Relaxed surfaces of BaPtSe2 (Cmcm)

Miller indices refer to the conventional cell with roughly a = 7.0 Å, b = 11.0 Å, c = 5.8 Å. A slab's termination, or an adsorbate's site, needn't be the most stable one. Unless it was free, the lattice is the bulk crystal's, which may come from another functional.

A (110) slab (6 Ba, 6 Pt and 12 Se atoms), relaxed in r2SCAN+rVV10:
24
Lattice="5.7853 0 0 0 6.5474 0 0 0 31.8298" pbc="T T F"
Se 4.339 6.252 7.933
Ba 4.339 2.912 8.28
Se 1.446 1.756 9.005
Pt 0.007 6.465 9.914
Pt 2.886 6.465 9.914
Se 4.339 4.693 10.883
Se 1.446 0.042 11.968
Ba 1.446 3.261 12.025
Se 4.339 2.728 13.89
Ba 4.339 6.04 13.873
Se 1.446 4.6 15.047
Pt 0 2.771 15.915
Pt 2.893 2.771 15.915
Se 4.339 0.941 16.783
Se 1.446 2.814 17.94
Ba 1.446 6.049 17.957
Ba 4.339 2.28 19.805
Se 4.339 5.5 19.862
Se 1.446 0.848 20.946
Pt 2.9 5.623 21.915
Pt 5.778 5.623 21.915
Se 4.339 3.786 22.825
Ba 1.446 2.629 23.55
Se 1.446 5.837 23.897

A (010) slab (6 Ba, 6 Pt and 12 Se atoms), relaxed in r2SCAN+rVV10:
24
Lattice="5.7853 0 0 0 7.0325 0 0 0 30.1362" pbc="T T F"
Ba 1.446 0 8.093
Se 4.339 1.844 8.37
Se 4.339 5.189 8.37
Pt -0.001 3.516 9.513
Pt 2.893 3.516 9.513
Se 1.446 1.831 10.663
Se 1.446 5.201 10.663
Ba 4.339 0 11.163
Ba 1.446 3.516 13.442
Se 4.339 1.691 13.949
Se 4.339 5.342 13.949
Pt 0 0 15.068
Pt 2.893 0 15.068
Se 1.446 1.691 16.187
Se 1.446 5.342 16.187
Ba 4.339 3.516 16.695
Ba 1.446 0 18.973
Se 4.339 1.831 19.473
Se 4.339 5.201 19.473
Pt 0.001 3.516 20.624
Pt 2.892 3.516 20.624
Se 1.446 1.844 21.767
Se 1.446 5.189 21.767
Ba 4.339 0 22.043

A (130) slab (8 Ba, 8 Pt and 16 Se atoms), relaxed in r2SCAN+rVV10:
32
Lattice="5.7853 0 0 0 11.9071 0 0 0 29.1212" pbc="T T F"
Se 4.339 0.784 7.95
Se 4.339 9.893 9.554
Pt 0.006 0.008 9.738
Pt 2.887 0.008 9.738
Ba 4.339 3.403 9.692
Se 1.446 2.049 9.78
Ba 1.446 8.429 9.873
Se 4.339 6.512 10.935
Se 1.446 10.983 11.638
Se 4.339 3.603 12.819
Pt 2.897 5.632 12.814
Pt 5.781 5.632 12.814
Ba 4.339 9.484 12.81
Ba 1.446 1.889 13.047
Se 1.446 7.653 12.962
Se 4.339 0.346 14.488
Se 1.446 4.777 14.633
Ba 4.339 3.234 16.074
Se 4.339 9.377 16.159
Se 1.446 1.52 16.302
Ba 1.446 7.547 16.311
Pt 0.004 11.399 16.307
Pt 2.888 11.399 16.307
Se 4.339 6.048 17.483
Se 1.446 10.518 18.187
Ba 4.339 8.602 19.249
Se 4.339 3.075 19.342
Ba 1.446 1.72 19.429
Pt 2.899 5.116 19.383
Pt 5.779 5.116 19.383
Se 1.446 7.138 19.567
Se 1.446 4.34 21.172
